Relaxed surfaces of Ca3Ga3Al (Imm2)

Miller indices refer to the conventional cell with roughly a = 4.2 Å, b = 4.4 Å, c = 18.8 Å. A slab's termination, or an adsorbate's site, needn't be the most stable one. Unless it was free, the lattice is the bulk crystal's, which may come from another functional.

A (001) slab (2 Al, 6 Ca and 6 Ga atoms), relaxed in r2SCAN with the first 6 atoms held:
14
Lattice="4.1377 0 0 0 4.3437 0 0 0 31.8343" pbc="T T F"
Al 2.069 0 12.356
Ga 2.069 2.172 13.742
Ca 0 0 14.736
Ca 2.069 2.172 17.099
Ga 0 0 18.023
Ga 0 2.172 19.421
Ca 0 0 7.53
Ga 2.069 2.172 8.434
Ga 2.069 0 9.831
Ca 0 2.172 11.04
Ca 2.069 0 20.633
Al 0 2.172 21.947
Ga 0 0 23.331
Ca 2.069 2.172 24.307
